Relaxed structures from a DFT study of these cases:
- the reaction [C5H4N]* + Hf(NMe2)4 → NMe2* + [C5H4N]Hf(NMe2)3* (Hf(NMe2)4 = tetrakis(dimethylamido)hafnium) at a full inhibitor layer of pyridine (bound by pyridine → C5H4N* + ½ H2; 4.7 per nm²), less one molecule per cell, on bare W(110)
- tetrakis(dimethylamido)hafnium adsorbed on a full inhibitor layer of pyridine (bound by pyridine → C5H4N* + ½ H2; 4.7 per nm²), less one molecule per cell, on bare W(110)
- the reaction Hf(NMe2)4 → C8H23HfN4* + H* (by C-H scission; Hf(NMe2)4 = tetrakis(dimethylamido)hafnium) at a full inhibitor layer of pyridine (bound by pyridine → C5H4N* + ½ H2; 4.7 per nm²), less one molecule per cell, on bare W(110)
- the reaction Hf(NMe2)4 → Hf(NMe2)3* + NMe2* (Hf(NMe2)4 = tetrakis(dimethylamido)hafnium) at a full inhibitor layer of pyridine (bound by pyridine → C5H4N* + ½ H2; 4.7 per nm²), less one molecule per cell, on bare W(110)
- the reaction Hf(NMe2)4 → Hf(NMe2)3* + NMe2* (Hf(NMe2)4 = tetrakis(dimethylamido)hafnium) at a full inhibitor layer of pyridine (bound by pyridine → C5H4N* + ½ H2; 4.7 per nm²) on bare W(110)
- the reaction Hf(NMe2)4 → C8H23HfN4* + H* (by C-H scission; Hf(NMe2)4 = tetrakis(dimethylamido)hafnium) at a full inhibitor layer of pyridine (bound by pyridine → C5H4N* + ½ H2; 4.7 per nm²) on bare W(110)
- tetrakis(dimethylamido)hafnium adsorbed on a full inhibitor layer of pyridine (bound by pyridine → C5H4N* + ½ H2; 4.7 per nm²) on bare W(110)
- the reaction [C5H4N]* + Hf(NMe2)4 → NMe2* + [C5H4N]Hf(NMe2)3* (Hf(NMe2)4 = tetrakis(dimethylamido)hafnium) at a full inhibitor layer of pyridine (bound by pyridine → C5H4N* + ½ H2; 4.7 per nm²) on bare W(110)

They can include metastable forms and reference structures, such as a clean host or a free molecule. Learned potentials proposed many of the starting structures, and made any amorphous part.

A slab (C43H52HfN11W84), relaxed in r2SCAN+rVV10 with the first 42 atoms held:
191
Lattice="12.9382 0 0 -5.9863 11.47 0 0 0 32.5" pbc="T T F"
W 3.862 0.273 6
W 11.586 0.819 6
W 6.373 1.365 6
W 1.159 1.912 6
W 8.883 2.458 6
W 3.669 3.004 6
W -1.545 3.55 6
W 6.179 4.096 6
W 0.965 4.643 6
W 8.69 5.189 6
W 3.476 5.735 6
W -1.738 6.281 6
W 5.986 6.827 6
W 0.772 7.374 6
W 8.497 7.92 6
W 3.283 8.466 6
W -1.931 9.012 6
W 5.793 9.558 6
W 0.579 10.104 6
W -4.635 10.651 6
W 3.09 11.197 6
W 0 0 8.235
W 7.724 0.546 8.235
W 2.51 1.092 8.235
W 10.235 1.639 8.235
W 5.021 2.185 8.235
W -0.193 2.731 8.235
W 7.531 3.277 8.235
W 2.317 3.823 8.235
W 10.042 4.37 8.235
W 4.828 4.916 8.235
W -0.386 5.462 8.235
W 7.338 6.008 8.235
W 2.124 6.554 8.235
W -3.09 7.101 8.235
W 4.635 7.647 8.235
W -0.579 8.193 8.235
W 7.145 8.739 8.235
W 1.931 9.285 8.235
W -3.283 9.832 8.235
W 4.441 10.378 8.235
W -0.772 10.924 8.235
W 3.272 8.477 10.449
W 5.801 9.547 10.441
W -4.63 10.625 10.446
W 3.857 0.271 10.478
W 11.577 0.813 10.483
W 6.367 1.361 10.49
W 1.163 1.899 10.47
W 8.871 2.454 10.473
W 3.687 3.037 10.47
W -1.543 3.542 10.483
W 6.204 4.102 10.481
W 0.975 4.626 10.452
W 8.709 5.188 10.465
W 3.477 5.751 10.495
W -1.74 6.279 10.473
W 5.997 6.827 10.489
W 0.769 7.381 10.47
W 8.499 7.925 10.472
W -1.913 9.005 10.468
W 0.572 10.112 10.478
W 3.098 11.189 10.459
W 2.501 1.091 12.579
W 2.287 3.784 12.634
W -0.371 5.451 12.612
W 4.646 7.703 12.649
W 6.921 11.461 12.637
W 7.82 0.526 12.69
W 10.258 1.671 12.687
W 5.048 2.178 12.659
W -0.192 2.785 12.68
W 7.543 3.269 12.655
W 9.976 4.391 12.669
W 4.844 4.89 12.741
W 7.27 6.008 12.707
W 2.142 6.565 12.675
W -3.124 7.122 12.659
W -0.587 8.213 12.658
W 7.126 8.75 12.697
W 1.882 9.26 12.68
W -3.26 9.861 12.719
W 4.456 10.381 12.669
W -0.83 10.895 12.685
C -1.349 6.564 14.196
N 5.535 0.829 14.343
C 6.785 1.565 14.288
N -2.578 5.803 14.331
C -0.251 1.158 14.421
C 3.498 4.513 14.418
N 11.511 1.934 14.451
N 2.365 5.329 14.463
C 6.023 6.044 14.546
N 4.98 6.976 14.595
C 2.407 10.232 14.557
C -3.94 9.419 14.713
N 3.759 10.533 14.688
N 7.656 9.123 14.76
H -0.013 7.9 15.268
C -0.929 7.317 15.353
H 3.923 0.192 15.488
C 7.27 2.085 15.536
H 8.229 2.591 15.516
H 4.629 3.054 15.482
H 10.301 3.259 15.501
C 3.741 3.662 15.522
H 0.667 5.9 15.527
H 1.482 0.587 15.564
C 4.88 0.692 15.557
C 0.554 1.15 15.597
C 11.186 2.641 15.586
H 8.874 5.113 15.594
C 1.539 5.269 15.563
C 9.753 5.739 15.57
H 0.572 10.016 15.641
H 7.076 4.613 15.74
C 4.305 7.224 15.745
H 3.459 7.897 15.655
C 1.634 10.213 15.733
C 6.354 5.416 15.766
H 5.938 8.839 15.849
C 6.993 9.051 15.917
C -3.273 9.561 15.941
H -2.206 9.724 15.93
C 4.3 10.819 15.885
H 5.35 11.077 15.89
C 2.932 3.639 16.627
C 1.806 4.48 16.644
C -1.568 7.217 16.553
C 5.403 1.135 16.729
C 0.153 1.774 16.749
C 6.632 1.857 16.722
C -1.035 2.539 16.739
C -2.713 6.379 16.669
C 4.689 6.67 16.942
C 5.754 5.758 16.959
C 2.2 10.448 16.975
C 3.557 10.771 17.048
C 7.613 9.243 17.139
C -3.954 9.49 17.146
H -1.197 7.757 17.417
H 3.149 2.972 17.455
H 1.133 4.496 17.492
H 4.855 0.962 17.648
H 0.762 1.738 17.644
H -1.365 3.079 17.617
H -3.241 6.274 17.608
H 7.07 2.2 17.653
H 4.142 6.924 17.842
H 6.063 5.281 17.882
H 1.59 10.415 17.871
H 4.039 10.999 17.991
H 7.032 9.183 18.05
H -3.421 9.618 18.084
H -0.749 5.287 18.39
H 1.315 6.756 18.38
H 2.232 0.656 18.756
H 3.664 4.579 19.086
H -0.242 0.897 19.37
C -0.637 5.253 19.484
C 1.303 6.658 19.477
H 3.399 1.6 19.703
H 5.105 3.764 19.705
C 2.434 1.086 19.75
H -1.055 4.3 19.831
H 2.331 6.764 19.835
C 4.349 4.529 19.943
N 0.741 5.395 19.905
H -1.269 6.056 19.897
H 0.724 7.507 19.873
H 4.867 5.5 19.992
N 1.393 1.996 20.179
C 0.12 1.316 20.321
H 2.543 0.237 20.444
H -0.648 2.002 20.694
Hf 1.656 3.891 20.938
H 0.186 0.482 21.038
N 3.637 4.238 21.169
H 5.293 3.468 22.231
C 4.503 4.228 22.324
H 5.002 5.198 22.465
H -0.175 5.715 22.712
N 0.772 3.847 22.763
H 1.53 1.918 23.116
H 3.93 4.011 23.227
C -0.071 4.853 23.373
C 0.92 2.681 23.61
H -1.078 4.463 23.587
H -0.053 2.223 23.847
H 0.347 5.205 24.327
H 1.404 2.93 24.566

A slab (C43H52HfN11W84), relaxed in r2SCAN+rVV10 with the first 42 atoms held:
191
Lattice="12.9382 0 0 -5.9863 11.47 0 0 0 32.5" pbc="T T F"
W 3.862 0.273 6
W 11.586 0.819 6
W 6.373 1.365 6
W 1.159 1.912 6
W 8.883 2.458 6
W 3.669 3.004 6
W -1.545 3.55 6
W 6.179 4.096 6
W 0.965 4.643 6
W 8.69 5.189 6
W 3.476 5.735 6
W -1.738 6.281 6
W 5.986 6.827 6
W 0.772 7.374 6
W 8.497 7.92 6
W 3.283 8.466 6
W -1.931 9.012 6
W 5.793 9.558 6
W 0.579 10.104 6
W -4.635 10.651 6
W 3.09 11.197 6
W 0 0 8.235
W 7.724 0.546 8.235
W 2.51 1.092 8.235
W 10.235 1.639 8.235
W 5.021 2.185 8.235
W -0.193 2.731 8.235
W 7.531 3.277 8.235
W 2.317 3.823 8.235
W 10.042 4.37 8.235
W 4.828 4.916 8.235
W -0.386 5.462 8.235
W 7.338 6.008 8.235
W 2.124 6.554 8.235
W -3.09 7.101 8.235
W 4.635 7.647 8.235
W -0.579 8.193 8.235
W 7.145 8.739 8.235
W 1.931 9.285 8.235
W -3.283 9.832 8.235
W 4.441 10.378 8.235
W -0.772 10.924 8.235
W 3.272 8.478 10.448
W 5.801 9.547 10.44
W -4.63 10.625 10.448
W 3.857 0.271 10.48
W 11.577 0.813 10.484
W 6.367 1.362 10.488
W 1.162 1.898 10.47
W 8.871 2.454 10.474
W 3.687 3.037 10.472
W -1.543 3.543 10.482
W 6.204 4.102 10.481
W 0.976 4.626 10.451
W 8.708 5.188 10.465
W 3.476 5.751 10.494
W -1.739 6.279 10.473
W 5.996 6.826 10.49
W 0.768 7.382 10.47
W 8.5 7.925 10.473
W -1.913 9.006 10.468
W 0.571 10.112 10.477
W 3.097 11.188 10.459
W 2.5 1.094 12.581
W 2.287 3.785 12.633
W -0.368 5.451 12.611
W 4.647 7.706 12.647
W 6.921 11.461 12.639
W 7.818 0.526 12.691
W 10.257 1.669 12.686
W 5.048 2.178 12.658
W -0.193 2.786 12.679
W 7.542 3.268 12.656
W 9.975 4.389 12.669
W 4.844 4.892 12.744
W 7.271 6.008 12.705
W 2.144 6.568 12.674
W -3.123 7.121 12.66
W -0.588 8.213 12.657
W 7.127 8.749 12.698
W 1.883 9.259 12.679
W -3.259 9.862 12.721
W 4.455 10.381 12.669
W -0.83 10.898 12.685
C -1.347 6.549 14.195
N 5.542 0.837 14.341
C 6.791 1.578 14.285
N -2.582 5.797 14.333
C -0.247 1.161 14.422
N 11.512 1.933 14.448
C 3.497 4.513 14.418
N 2.372 5.341 14.465
C 6.023 6.041 14.546
N 4.986 6.978 14.59
C 2.401 10.235 14.556
C -3.941 9.43 14.716
N 3.752 10.541 14.686
N 7.656 9.132 14.759
C -0.932 7.32 15.342
H -0.014 7.9 15.253
H 3.939 0.186 15.491
C 7.277 2.094 15.535
H 8.235 2.603 15.515
H 4.605 3.031 15.474
H 10.298 3.262 15.488
C 3.728 3.654 15.519
H 0.692 5.942 15.54
H 1.488 0.604 15.569
C 4.893 0.691 15.558
C 0.559 1.165 15.599
C 11.184 2.648 15.577
H 8.864 5.127 15.602
C 1.554 5.297 15.572
C 9.744 5.751 15.571
H 3.47 7.912 15.646
H 0.567 10.01 15.639
H 7.065 4.604 15.743
C 4.312 7.234 15.738
C 1.628 10.213 15.732
C 6.349 5.412 15.767
H 5.932 8.856 15.842
C 6.986 9.068 15.914
C -3.281 9.579 15.947
H -2.213 9.741 15.94
C 4.291 10.832 15.883
H 5.34 11.096 15.888
C -1.579 7.241 16.54
C 2.925 3.644 16.628
C 5.417 1.133 16.729
C 0.157 1.798 16.746
C 6.642 1.861 16.722
C -1.035 2.558 16.73
C 1.814 4.504 16.652
C -2.725 6.407 16.662
C 4.69 6.68 16.937
C 5.749 5.761 16.958
C 2.193 10.451 16.973
C 3.548 10.782 17.046
C 7.601 9.27 17.137
C -3.967 9.516 17.149
H -1.211 7.794 17.397
H 3.137 2.974 17.454
H 1.147 4.532 17.504
H 4.874 0.952 17.649
H 0.765 1.772 17.641
H -1.366 3.106 17.603
H -3.257 6.317 17.601
H 7.082 2.203 17.653
H 4.143 6.94 17.835
H 6.052 5.283 17.882
H 1.583 10.415 17.869
H 7.014 9.219 18.046
H 4.029 11.014 17.989
H -3.438 9.652 18.088
H -0.762 5.285 18.377
H 1.27 6.782 18.368
H 2.313 0.729 18.708
H 3.679 4.604 19.099
H -0.145 0.837 19.371
C -0.652 5.252 19.472
C 1.269 6.684 19.465
H 3.451 1.735 19.625
C 2.516 1.172 19.697
H 5.128 3.837 19.761
H -1.055 4.292 19.817
H 2.299 6.799 19.814
N 0.723 5.415 19.897
H -1.298 6.044 19.883
H 0.686 7.527 19.867
C 4.351 4.59 19.968
H 4.845 5.574 20.002
N 1.439 2.027 20.15
C 0.207 1.28 20.315
H 2.688 0.331 20.39
H -0.592 1.925 20.696
Hf 1.658 3.923 20.928
H 0.33 0.453 21.033
N 3.626 4.313 21.19
H 5.282 3.601 22.293
C 4.474 4.345 22.358
H 4.948 5.329 22.488
H -0.422 5.582 22.644
N 0.743 3.846 22.734
H 1.72 2.021 23.113
H 3.891 4.133 23.257
C -0.235 4.739 23.312
H -1.193 4.229 23.496
C 1.007 2.704 23.588
H 0.091 2.13 23.797
H 0.106 5.142 24.278
H 1.431 3.008 24.556

A slab (C35H28N7W84), relaxed in r2SCAN+rVV10 with the first 42 atoms held:
154
Lattice="12.9382 0 0 -5.9863 11.47 0 0 0 25" pbc="T T F"
W 3.862 0.273 6
W 11.586 0.819 6
W 6.373 1.365 6
W 1.159 1.912 6
W 8.883 2.458 6
W 3.669 3.004 6
W -1.545 3.55 6
W 6.179 4.096 6
W 0.965 4.643 6
W 8.69 5.189 6
W 3.476 5.735 6
W -1.738 6.281 6
W 5.986 6.827 6
W 0.772 7.374 6
W 8.497 7.92 6
W 3.283 8.466 6
W -1.931 9.012 6
W 5.793 9.558 6
W 0.579 10.104 6
W -4.635 10.651 6
W 3.09 11.197 6
W 0 0 8.235
W 7.724 0.546 8.235
W 2.51 1.092 8.235
W 10.235 1.639 8.235
W 5.021 2.185 8.235
W -0.193 2.731 8.235
W 7.531 3.277 8.235
W 2.317 3.823 8.235
W 10.042 4.37 8.235
W 4.828 4.916 8.235
W -0.386 5.462 8.235
W 7.338 6.008 8.235
W 2.124 6.554 8.235
W -3.09 7.101 8.235
W 4.635 7.647 8.235
W -0.579 8.193 8.235
W 7.145 8.739 8.235
W 1.931 9.285 8.235
W -3.283 9.832 8.235
W 4.441 10.378 8.235
W -0.772 10.924 8.235
W 8.717 5.175 10.428
W 8.482 7.914 10.446
W -1.915 9.007 10.448
W 0.559 10.124 10.433
W -4.62 10.628 10.447
W 3.856 0.281 10.469
W 11.57 0.802 10.479
W 6.364 1.378 10.469
W 1.151 1.895 10.485
W 8.873 2.463 10.45
W 3.675 3.033 10.488
W -1.534 3.545 10.472
W 6.189 4.109 10.486
W 0.981 4.654 10.472
W -1.726 6.27 10.468
W 5.975 6.817 10.479
W 0.767 7.38 10.48
W 3.277 8.466 10.497
W 5.785 9.549 10.529
W 3.1 11.194 10.48
W 3.485 5.753 10.559
W 7.718 0.539 12.599
W 2.504 1.107 12.636
W 10.254 1.677 12.634
W 4.996 2.183 12.65
W -0.214 2.722 12.642
W 7.541 3.253 12.639
W 10.014 4.346 12.632
W 7.364 6.024 12.599
W -3.12 7.135 12.618
W -0.598 8.19 12.631
W 1.859 9.303 12.611
W -3.237 9.837 12.625
W -0.754 10.907 12.619
W 2.239 3.774 12.654
W -0.402 5.471 12.658
W 7.197 8.756 12.664
W 6.959 11.443 12.714
W 4.793 4.928 12.817
W 2.136 6.55 12.769
W 4.406 10.39 12.79
W 4.702 7.649 12.858
C 6.769 1.893 14.23
C -1.654 6.892 14.234
N 5.92 0.731 14.267
C 11.962 1.053 14.279
N -1.914 5.46 14.272
C 2.655 8.32 14.332
C -4.883 9.999 14.254
N -4.124 11.222 14.261
N 10.655 0.445 14.382
N 3.956 8.967 14.433
C 3.476 4.366 14.459
N 2.313 5.155 14.48
C 6.626 5.989 14.566
N 5.312 6.432 14.654
H 2.833 1.199 15.421
C -0.483 1.745 15.436
H 0.528 2.138 15.408
H 10.693 3.768 15.439
C 2.316 0.247 15.484
C 5.569 0.202 15.506
H 8.917 0.21 15.502
C 9.902 0.662 15.517
C 7.196 2.417 15.495
H 7.86 3.273 15.473
C -2.039 4.829 15.501
H 0.539 5.64 15.468
C -1.536 7.549 15.506
H 0.912 7.797 15.475
C 1.901 8.228 15.544
H 7.416 8.355 15.507
H -1.387 8.623 15.488
C 7.916 9.319 15.515
H -1.059 10.802 15.451
H 4.659 2.984 15.606
C 3.751 3.575 15.61
C 1.452 5.07 15.556
H 8.358 5.406 15.688
C 4.441 9.302 15.685
H 5.45 9.695 15.695
C 7.315 5.691 15.768
C 4.698 6.462 15.877
H 3.65 6.713 15.88
C 10.382 1.344 16.597
C 11.699 1.87 16.571
C 5.986 0.726 16.685
C 6.823 1.874 16.687
C 2.946 3.6 16.721
C 1.755 4.359 16.68
C -1.931 5.489 16.683
C -1.669 6.889 16.693
C 2.359 8.715 16.741
C -4.527 9.818 16.68
C -3.849 11.067 16.657
C 3.678 9.234 16.809
C 6.712 5.821 16.994
C 5.357 6.186 17.043
H -0.834 2.376 17.44
H 9.749 1.45 17.469
H 1.063 4.377 17.512
H 2.532 0.042 17.562
H 5.677 0.251 17.607
H 7.166 2.305 17.62
H 3.211 3.032 17.606
H -2.054 4.932 17.604
H -1.614 7.43 17.631
H 1.727 8.688 17.621
H -4.638 9.263 17.603
H 4.104 9.575 17.744
H 7.27 5.637 17.907
H 4.817 6.263 17.977

A slab (C43H52HfN11W84), relaxed in r2SCAN+rVV10 with the first 42 atoms held:
191
Lattice="12.9382 0 0 -5.9863 11.47 0 0 0 32.5" pbc="T T F"
W 3.862 0.273 6
W 11.586 0.819 6
W 6.373 1.365 6
W 1.159 1.912 6
W 8.883 2.458 6
W 3.669 3.004 6
W -1.545 3.55 6
W 6.179 4.096 6
W 0.965 4.643 6
W 8.69 5.189 6
W 3.476 5.735 6
W -1.738 6.281 6
W 5.986 6.827 6
W 0.772 7.374 6
W 8.497 7.92 6
W 3.283 8.466 6
W -1.931 9.012 6
W 5.793 9.558 6
W 0.579 10.104 6
W -4.635 10.651 6
W 3.09 11.197 6
W 0 0 8.235
W 7.724 0.546 8.235
W 2.51 1.092 8.235
W 10.235 1.639 8.235
W 5.021 2.185 8.235
W -0.193 2.731 8.235
W 7.531 3.277 8.235
W 2.317 3.823 8.235
W 10.042 4.37 8.235
W 4.828 4.916 8.235
W -0.386 5.462 8.235
W 7.338 6.008 8.235
W 2.124 6.554 8.235
W -3.09 7.101 8.235
W 4.635 7.647 8.235
W -0.579 8.193 8.235
W 7.145 8.739 8.235
W 1.931 9.285 8.235
W -3.283 9.832 8.235
W 4.441 10.378 8.235
W -0.772 10.924 8.235
W 8.715 5.162 10.428
W 0.57 10.133 10.437
W 3.854 0.278 10.468
W 11.574 0.807 10.484
W 6.358 1.364 10.478
W 1.145 1.885 10.474
W 8.864 2.461 10.452
W 3.667 3.046 10.456
W -1.541 3.539 10.467
W 6.181 4.1 10.488
W 0.974 4.656 10.462
W -1.73 6.27 10.461
W 5.975 6.812 10.477
W 0.771 7.381 10.472
W 8.493 7.922 10.454
W 3.288 8.477 10.498
W -1.927 9.012 10.46
W 5.788 9.566 10.539
W -4.646 10.638 10.46
W 3.108 11.202 10.483
W 3.487 5.758 10.551
W 7.658 0.531 12.647
W 2.559 1.109 12.581
W 10.213 1.669 12.626
W -0.192 2.722 12.624
W 2.27 3.775 12.632
W 10.024 4.348 12.625
W -0.398 5.448 12.631
W 7.376 5.984 12.59
W -3.094 7.076 12.602
W -0.565 8.161 12.608
W 7.211 8.674 12.641
W 1.887 9.284 12.606
W 4.994 2.225 12.663
W 7.552 3.239 12.656
W 2.146 6.55 12.729
W -3.274 9.819 12.695
W -0.825 10.866 12.707
W 4.81 4.935 12.834
W 4.438 10.397 12.782
W -5.842 11.417 12.817
W 4.723 7.644 12.854
H -1.919 10.092 13.995
C 12.006 1.278 14.175
N -2.043 5.572 14.244
C -1.495 6.916 14.208
N 6.295 0.256 14.313
C 6.265 1.709 14.327
C 2.683 8.277 14.321
N 10.798 0.501 14.358
N 2.266 5.163 14.437
N 3.968 8.964 14.425
C 3.453 4.412 14.469
C 6.617 5.856 14.535
C -4.529 9.386 14.469
N 5.345 6.407 14.631
N -5.299 10.524 14.745
H 0.508 2.56 15.183
C -0.489 2.132 15.25
H 0.435 5.592 15.342
H -3.897 7.494 15.25
H 0.848 9.973 15.296
H 10.248 3.977 15.419
C 0.794 11.042 15.428
C 10.079 0.725 15.514
C 6.679 2.327 15.517
H 6.689 3.407 15.546
C -2.275 4.978 15.479
C 1.381 5.091 15.491
C -1.284 7.547 15.483
H 1.039 7.555 15.497
C -4.361 8.438 15.499
H -0.955 8.58 15.463
H 9.169 0.15 15.596
H 8.257 5.038 15.638
C 1.996 8.048 15.557
H -2.971 11.099 15.649
H 3.554 1.408 15.728
H 4.655 3.161 15.717
C 3.729 3.717 15.675
C 7.269 5.466 15.729
C 4.45 9.27 15.683
H 5.446 9.683 15.69
C 4.742 6.462 15.856
H 3.704 6.736 15.861
C -5.628 10.784 16.037
H 12.757 0.224 16.232
C 3.577 0.411 16.155
C 11.709 2.281 16.394
C 10.493 1.568 16.512
C 7.148 0.181 16.573
C 6.991 1.623 16.712
C 1.692 4.481 16.671
C -2.024 5.593 16.661
C -1.512 6.919 16.671
C 2.919 3.799 16.779
C 2.448 8.499 16.766
C 8.196 8.691 16.804
C 3.725 9.122 16.823
C 6.702 5.67 16.962
C 5.39 6.159 17.018
H -2.325 9.615 17.036
C 7.6 9.923 17.076
N 4.257 0.169 17.203
H -0.865 2.898 17.206
H 9.882 1.649 17.402
H 7.662 2.162 17.39
H 1.582 11.037 17.357
H 0.986 4.526 17.491
H -2.239 5.064 17.582
H -1.344 7.434 17.609
H 8.371 7.958 17.583
H 3.204 3.325 17.714
H 1.851 8.357 17.662
C -1.769 10.268 17.708
H 4.165 9.441 17.76
H -0.746 9.903 17.827
H 7.246 5.427 17.868
H 4.856 6.28 17.951
H 7.302 10.204 18.079
H 2.174 1.172 18.154
Hf 5.545 1.464 18.678
H -2.25 10.267 18.69
H 8.483 0.528 19.064
C 2.301 1.362 19.218
H 1.713 2.26 19.468
H 8.199 2.606 19.514
N 6.189 3.263 19.467
H 8.007 4.36 19.532
H 2.264 10.317 19.537
N 3.691 1.529 19.576
H 4.373 4.307 19.616
H 5.817 5.332 19.675
N 6.547 0.075 19.784
H 1.844 0.526 19.771
C 1.996 11.355 19.792
C 7.566 3.414 19.888
C 5.401 4.36 19.978
H 0.133 9.593 20.469
C -0.065 10.645 20.732
H 8.416 0.102 20.779
H -1.145 10.786 20.751
C 3.784 1.793 21.006
H 7.66 3.413 20.987
H 5.376 4.363 21.081
H 4.824 1.902 21.324
H 3.252 2.715 21.284
H 3.339 0.973 21.589
H 0.316 10.8 21.752

A slab (C43H52HfN11W84), relaxed in r2SCAN+rVV10 with the first 42 atoms held:
191
Lattice="12.9382 0 0 -5.9863 11.47 0 0 0 32.5" pbc="T T F"
W 3.862 0.273 6
W 11.586 0.819 6
W 6.373 1.365 6
W 1.159 1.912 6
W 8.883 2.458 6
W 3.669 3.004 6
W -1.545 3.55 6
W 6.179 4.096 6
W 0.965 4.643 6
W 8.69 5.189 6
W 3.476 5.735 6
W -1.738 6.281 6
W 5.986 6.827 6
W 0.772 7.374 6
W 8.497 7.92 6
W 3.283 8.466 6
W -1.931 9.012 6
W 5.793 9.558 6
W 0.579 10.104 6
W -4.635 10.651 6
W 3.09 11.197 6
W 0 0 8.235
W 7.724 0.546 8.235
W 2.51 1.092 8.235
W 10.235 1.639 8.235
W 5.021 2.185 8.235
W -0.193 2.731 8.235
W 7.531 3.277 8.235
W 2.317 3.823 8.235
W 10.042 4.37 8.235
W 4.828 4.916 8.235
W -0.386 5.462 8.235
W 7.338 6.008 8.235
W 2.124 6.554 8.235
W -3.09 7.101 8.235
W 4.635 7.647 8.235
W -0.579 8.193 8.235
W 7.145 8.739 8.235
W 1.931 9.285 8.235
W -3.283 9.832 8.235
W 4.441 10.378 8.235
W -0.772 10.924 8.235
W 8.861 2.464 10.447
W 8.711 5.166 10.436
W 8.49 7.923 10.449
W -1.905 9.007 10.435
W 0.573 10.13 10.43
W -4.621 10.641 10.446
W 3.853 0.284 10.49
W 11.573 0.8 10.474
W 6.356 1.367 10.484
W 1.145 1.893 10.489
W 3.66 3.028 10.47
W -1.545 3.543 10.467
W 6.182 4.105 10.498
W 0.972 4.654 10.464
W -1.731 6.27 10.46
W 5.976 6.814 10.482
W 0.777 7.378 10.469
W 3.292 8.47 10.5
W 5.795 9.552 10.532
W 3.109 11.201 10.475
W 3.485 5.753 10.553
W 7.681 0.528 12.63
W 10.208 1.664 12.611
W -0.229 2.755 12.63
W 2.248 3.763 12.64
W 10.01 4.355 12.625
W -0.408 5.461 12.64
W 7.373 6.029 12.588
W -3.104 7.103 12.621
W -0.566 8.165 12.601
W 1.895 9.275 12.61
W -3.208 9.77 12.621
W 2.521 1.119 12.703
W 4.984 2.219 12.674
W 7.538 3.241 12.672
W 2.143 6.54 12.741
W 7.197 8.761 12.654
W -0.788 10.87 12.692
W -5.936 11.446 12.712
W 4.794 4.93 12.836
W 4.427 10.38 12.796
W 4.708 7.658 12.861
H -1.914 10.153 13.976
C 11.94 1.162 14.163
N -2.022 5.581 14.241
C -1.533 6.948 14.221
C -4.626 10.051 14.236
N 6.357 0.299 14.294
C 6.29 1.755 14.349
C 2.682 8.317 14.347
N 10.7 0.476 14.37
N 2.266 5.163 14.449
N -4.351 11.467 14.387
C 3.429 4.374 14.464
C 6.621 5.908 14.528
N 3.978 8.976 14.451
N 5.322 6.386 14.63
H 0.382 2.607 15.044
C -0.563 2.083 15.18
H 7.873 8.214 15.292
H 0.775 9.996 15.318
H 10.312 3.953 15.392
H 0.453 5.637 15.377
C 7.962 9.293 15.397
C 0.756 11.067 15.444
C 10.008 0.707 15.53
C -2.262 4.971 15.466
C 1.382 5.099 15.509
C -1.404 7.591 15.501
H 1.023 7.619 15.521
H -1.104 8.634 15.494
H 9.079 0.165 15.62
C 6.666 2.359 15.555
H 6.646 3.439 15.604
C 3.674 3.619 15.643
H 8.331 5.229 15.621
C 1.997 8.081 15.582
C 1.592 0.511 15.662
H 4.562 3.005 15.656
C 7.318 5.593 15.718
C 4.471 9.29 15.704
H 5.464 9.721 15.703
H 1.956 1.526 15.763
H 4.444 0.87 15.942
C 4.728 6.427 15.862
H 3.679 6.665 15.876
H -2.203 10.618 16.158
C 11.683 2.231 16.353
C 10.48 1.517 16.531
C 4.21 0.045 16.608
C 7.102 0.196 16.595
C -5.125 9.889 16.625
C 1.682 4.457 16.674
C -2.09 5.601 16.655
C -1.657 6.954 16.68
C -4.81 11.259 16.749
C 6.966 1.635 16.766
C 2.879 3.716 16.757
C 2.47 8.511 16.791
C 3.752 9.126 16.845
C 6.754 5.786 16.952
C 5.407 6.178 17.019
H -0.883 2.894 17.124
H 9.905 1.613 17.441
H 7.721 2.142 17.387
H 1.425 11.022 17.411
H 0.986 4.515 17.502
H 7.539 9.3 17.492
H -2.314 5.062 17.568
H -1.556 7.48 17.622
H 1.159 0.275 17.716
H 3.15 3.207 17.676
H 1.877 8.376 17.69
H 4.189 9.445 17.783
N 4.433 0.136 17.863
H 7.329 5.604 17.852
H 4.883 6.279 17.961
H -2.523 9.739 18.105
C -1.872 10.423 18.657
H 2.538 1.44 18.775
H 8.707 0.539 18.877
H -0.942 9.909 18.919
Hf 5.827 1.678 18.953
H 8.484 4.518 19.264
H 8.617 2.761 19.377
N 6.641 3.494 19.538
H 2.52 10.431 19.63
H -2.358 10.722 19.586
H 6.327 5.586 19.664
C 8.33 0.039 19.771
C 2.704 1.775 19.797
C 8.066 3.625 19.758
H 2.166 2.727 19.935
H 4.882 4.584 19.876
N 6.925 0.313 19.989
N 4.115 1.915 20.066
C 5.952 4.641 20.083
H 2.23 1.048 20.477
H 8.948 0.362 20.622
H 8.308 3.713 20.83
H 0.598 9.986 21.045
H 6.086 4.714 21.175
C 0.467 11.072 21.162
H -0.592 11.265 21.335
C 4.315 2.303 21.453
H 5.378 2.409 21.682
H 3.825 3.259 21.688
H 3.898 1.548 22.137
H 1.02 11.367 22.066
